Relaxed surfaces of K3MnV2O8 (C2/m)

Miller indices refer to the conventional cell with roughly a = 9.9 Å, b = 5.5 Å, c = 7.4 Å, beta = 90.1°. A slab's termination, or an adsorbate's site, needn't be the most stable one. Unless it was free, the lattice is the bulk crystal's, which may come from another functional.

A (001) slab (6 K, 2 Mn, 16 O and 4 V atoms), relaxed in r2SCAN+U with the first 18 atoms held:
28
Lattice="5.7475 0 0 0.3984 9.714 0 0 0 22.9302" pbc="T T F"
K 5.493 3.025 8.86
K 2.818 7.882 8.86
O 4.005 0.574 9.034
O 1.202 0.662 8.953
O 2.627 3.078 9.034
O 1.331 5.431 9.034
O 4.275 5.519 8.953
O 5.7 7.935 9.034
Mn 2.585 4.588 10.215
Mn 5.658 9.445 10.215
O 5.218 1.242 11.396
O 3.839 3.746 11.396
O 2.544 6.099 11.396
O 1.165 8.603 11.396
O 0.895 3.658 11.477
O 3.968 8.515 11.477
K 2.352 1.295 11.569
K 5.425 6.152 11.569
K 5.698 9.389 6.736
O 2.722 1.32 6.766
O 5.721 6.517 6.774
V 2.619 1.447 8.401
V 5.687 6.29 8.398
V 5.231 2.886 12.031
V 2.552 7.73 12.028
O 5.195 2.659 13.655
O 2.447 7.857 13.663
K 5.626 9.505 13.694

A (001) slab (6 K, 2 Mn, 16 O and 4 V atoms), relaxed in r2SCAN+U with the first 5 atoms held:
28
Lattice="5.7475 0 0 0.3984 9.714 0 0 0 22.9302" pbc="T T F"
K 5.698 9.389 6.736
O 2.722 1.32 6.766
O 5.721 6.517 6.774
V 2.619 1.447 8.401
V 5.687 6.29 8.398
K 5.505 3.097 8.738
K 2.807 7.807 8.845
O 1.144 0.701 8.854
O 4.285 5.509 8.938
O 3.943 0.488 9.048
O 1.331 5.422 9.011
O 2.665 3.056 9.059
O 5.696 7.912 9.104
Mn 2.617 4.633 10.191
Mn 5.708 9.484 10.167
O 5.246 1.315 11.237
O 2.608 6.244 11.284
O 1.339 8.784 11.272
O 0.923 3.71 11.4
O 3.878 3.824 11.38
K 2.42 1.44 11.581
K 5.489 6.162 11.665
O 4.099 8.582 11.769
V 5.272 2.919 11.944
V 2.589 7.821 12.037
O 5.271 2.642 13.564
O 2.195 7.807 13.632
K 5.773 9.577 13.665

A (001) slab with H added as an adsorbate (1 H, 6 K, 2 Mn, 16 O and 4 V atoms, net moment 1 μB), relaxed in r2SCAN+U with the first 5 atoms held:
29
Lattice="5.7475 0 0 0.3984 9.714 0 0 0 22.9302" pbc="T T F"
K 5.698 9.389 6.736
O 2.722 1.32 6.766
O 5.721 6.517 6.774
V 2.619 1.447 8.401
V 5.687 6.29 8.398
K 5.532 3.115 8.649
O 1.129 0.722 8.902
K 2.813 7.821 8.909
O 1.302 5.466 8.985
O 4.297 5.509 9.039
O 3.964 0.503 9.086
O 2.733 3.009 9.056
O 5.723 7.929 9.118
Mn 2.739 4.71 10.239
Mn 5.741 9.493 10.175
O 5.317 1.384 11.334
O 1.339 8.811 11.344
K 2.523 1.44 11.473
O 1.017 3.736 11.548
K 5.556 6.243 11.534
O 2.663 6.354 11.585
O 4.167 8.689 11.709
O 4.072 3.8 11.759
V 5.435 2.904 12.094
V 2.668 7.962 12.146
K 5.76 9.393 13.723
O 2.396 8.117 13.781
O 5.595 2.424 13.876
H 5.807 3.114 14.511

A (001) slab with H added as an adsorbate (1 H, 6 K, 2 Mn, 16 O and 4 V atoms, net moment 1 μB), relaxed in r2SCAN+U with the first 5 atoms held:
29
Lattice="5.7475 0 0 0.3984 9.714 0 0 0 22.9302" pbc="T T F"
K 5.698 9.389 6.736
O 2.722 1.32 6.766
O 5.721 6.517 6.774
V 2.619 1.447 8.401
V 5.687 6.29 8.398
K 5.551 3.155 8.699
K 2.804 7.755 8.761
O 1.094 0.75 8.887
O 1.313 5.446 8.906
O 2.808 2.998 9.017
O 4.295 5.518 9.037
O 3.89 0.398 9.076
O 5.77 7.923 9.196
Mn 5.797 9.601 10.09
Mn 2.686 4.647 10.248
O 5.189 1.369 11.234
O 0.982 3.783 11.323
O 2.675 6.522 11.36
O 1.29 8.908 11.476
K 2.498 1.517 11.599
K 5.378 6.223 11.595
O 3.993 3.873 11.771
V 5.413 2.953 12.024
V 2.361 7.855 12.295
O 3.778 8.64 12.645
O 5.699 2.604 13.626
K 5.347 0.075 13.836
O 1.419 7.394 13.82
H 1.712 6.61 14.294

A (001) slab with H added as an adsorbate (1 H, 6 K, 2 Mn, 16 O and 4 V atoms, net moment 1 μB), relaxed in r2SCAN+U with the first 5 atoms held:
29
Lattice="5.7475 0 0 0.3984 9.714 0 0 0 22.9302" pbc="T T F"
K 5.698 9.389 6.736
O 2.722 1.32 6.766
O 5.721 6.517 6.774
V 2.619 1.447 8.401
V 5.687 6.29 8.398
K 5.509 3.064 8.817
O 1.167 0.645 8.883
K 2.817 7.844 8.901
O 4.278 5.511 8.984
O 3.998 0.568 9.106
O 2.617 3.007 9.082
O 1.274 5.472 9.073
O 5.675 7.934 9.096
Mn 2.804 4.733 10.194
Mn 5.753 9.481 10.183
O 5.488 1.388 11.293
O 1.328 8.707 11.32
K 2.517 1.381 11.484
O 4.113 3.751 11.595
K 5.565 6.207 11.55
O 2.69 6.275 11.662
O 4.157 8.656 11.666
O 1.147 3.729 12.136
V 2.674 7.919 12.145
V 5.311 2.789 12.276
H 1.728 4.058 12.83
O 4.904 2.294 13.776
O 2.425 8.138 13.771
K 5.682 9.329 13.776

A (001) slab with H added as an adsorbate (1 H, 6 K, 2 Mn, 16 O and 4 V atoms, net moment 1 μB), relaxed in r2SCAN+U with the first 5 atoms held:
29
Lattice="5.7475 0 0 0.3984 9.714 0 0 0 22.9302" pbc="T T F"
K 5.698 9.389 6.736
O 2.722 1.32 6.766
O 5.721 6.517 6.774
V 2.619 1.447 8.401
V 5.687 6.29 8.398
K 5.514 3.073 8.739
O 1.154 0.671 8.886
K 2.809 7.84 8.916
O 1.269 5.435 9.029
O 4.277 5.516 8.998
O 3.981 0.519 9.067
O 2.671 3.002 9.093
O 5.716 7.92 9.136
Mn 2.792 4.737 10.191
Mn 5.729 9.507 10.189
O 5.403 1.476 11.209
O 1.293 8.807 11.385
K 2.47 1.415 11.475
K 5.528 6.246 11.549
O 2.647 6.349 11.582
O 4.005 3.799 11.718
O 4.134 8.711 11.674
O 1.078 3.805 12.07
V 2.649 7.966 12.144
V 5.271 2.829 12.264
H 1.722 4.061 12.738
O 5.002 2.265 13.773
O 2.427 8.102 13.78
K 5.665 9.308 13.811

A (001) slab with H added as an adsorbate (1 H, 6 K, 2 Mn, 16 O and 4 V atoms, net moment 1 μB), relaxed in r2SCAN+U with the first 5 atoms held:
29
Lattice="5.7475 0 0 0.3984 9.714 0 0 0 22.9302" pbc="T T F"
K 5.698 9.389 6.736
O 2.722 1.32 6.766
O 5.721 6.517 6.774
V 2.619 1.447 8.401
V 5.687 6.29 8.398
K 5.546 3.098 8.722
O 1.128 0.726 8.895
O 1.312 5.461 8.943
K 2.816 7.831 8.912
O 3.945 0.462 9.06
O 2.779 2.994 9.095
O 4.31 5.5 9.068
O 5.742 7.92 9.134
Mn 2.711 4.723 10.201
Mn 5.733 9.505 10.178
O 5.25 1.451 11.227
O 1.339 8.83 11.36
K 2.523 1.42 11.491
O 1.022 3.751 11.522
O 2.669 6.339 11.596
K 5.584 6.272 11.554
O 4.171 8.687 11.711
O 3.962 3.862 12.028
V 2.672 7.963 12.147
V 5.514 2.856 12.185
H 3.428 4.246 12.733
O 0.119 2.363 13.702
O 2.416 8.105 13.778
K 5.784 9.419 13.775

A (001) slab with H added as an adsorbate (1 H, 6 K, 2 Mn, 16 O and 4 V atoms, net moment 1 μB), relaxed in r2SCAN+U with the first 5 atoms held:
29
Lattice="5.7475 0 0 0.3984 9.714 0 0 0 22.9302" pbc="T T F"
K 5.698 9.389 6.736
O 2.722 1.32 6.766
O 5.721 6.517 6.774
V 2.619 1.447 8.401
V 5.687 6.29 8.398
K 5.48 3.034 8.844
O 4.238 5.51 8.893
K 2.858 7.878 8.864
O 1.218 0.616 8.989
O 4.015 0.664 8.996
O 2.584 3.066 9.14
O 1.259 5.343 9.089
O 5.762 7.841 9.112
Mn 2.748 4.731 10.035
Mn 5.756 9.487 10.324
O 2.661 6.257 11.204
O 3.969 3.897 11.329
O 4.019 8.732 11.434
O 5.38 1.525 11.544
K 2.269 1.457 11.584
K 5.603 6.172 11.605
O 1.265 8.633 11.894
V 2.758 7.779 12.097
V 4.968 2.945 12.341
O 0.587 3.77 12.703
O 3.138 7.592 13.698
O 4.02 2.291 13.799
K 5.249 9.293 13.766
H 3.64 2.948 14.389

A (001) slab with H added as an adsorbate (1 H, 6 K, 2 Mn, 16 O and 4 V atoms, net moment 1 μB), relaxed in r2SCAN+U with the first 5 atoms held:
29
Lattice="5.7475 0 0 0.3984 9.714 0 0 0 22.9302" pbc="T T F"
K 5.698 9.389 6.736
O 2.722 1.32 6.766
O 5.721 6.517 6.774
V 2.619 1.447 8.401
V 5.687 6.29 8.398
K 5.475 3.029 8.905
O 4.234 5.52 8.902
K 2.857 7.876 8.862
O 1.219 0.61 8.979
O 4.008 0.657 9.001
O 1.255 5.339 9.098
O 5.768 7.841 9.114
O 2.585 3.061 9.158
Mn 2.748 4.729 10.044
Mn 5.763 9.497 10.323
O 2.654 6.255 11.215
O 3.981 3.902 11.336
O 4.027 8.725 11.435
K 2.296 1.405 11.546
O 5.438 1.585 11.488
K 5.584 6.213 11.584
O 1.27 8.647 11.891
V 2.756 7.781 12.1
V 4.913 2.913 12.384
O 0.657 3.88 12.825
O 4.039 2.307 13.633
H 1.139 3.848 13.654
O 3.128 7.598 13.701
K 5.234 9.343 13.767

A (001) slab (6 K, 2 Mn, 16 O and 4 V atoms), relaxed in r2SCAN+U with the first 5 atoms held:
28
Lattice="5.7475 0 0 0.3984 9.714 0 0 0 22.9302" pbc="T T F"
K 5.698 9.389 6.736
O 2.722 1.32 6.766
O 5.721 6.517 6.774
V 2.619 1.447 8.401
V 5.687 6.29 8.398
K 2.826 7.841 8.757
O 1.224 0.6 8.903
K 5.478 3.031 8.878
O 4.253 5.513 8.893
O 4.042 0.579 8.959
O 1.281 5.378 9.034
O 2.561 3.058 9.086
O 5.712 7.898 9.109
Mn 2.716 4.695 10.062
Mn 5.64 9.468 10.224
O 5.321 1.375 11.171
O 2.583 6.242 11.209
O 3.864 3.839 11.266
O 3.867 8.721 11.312
O 1.037 8.646 11.558
K 2.159 1.526 11.709
K 5.483 6.007 11.722
V 2.561 7.833 11.941
V 4.917 2.761 12.189
O 0.586 3.574 12.477
O 4.192 2.133 13.539
O 2.755 7.803 13.572
K 5.135 9.296 13.729
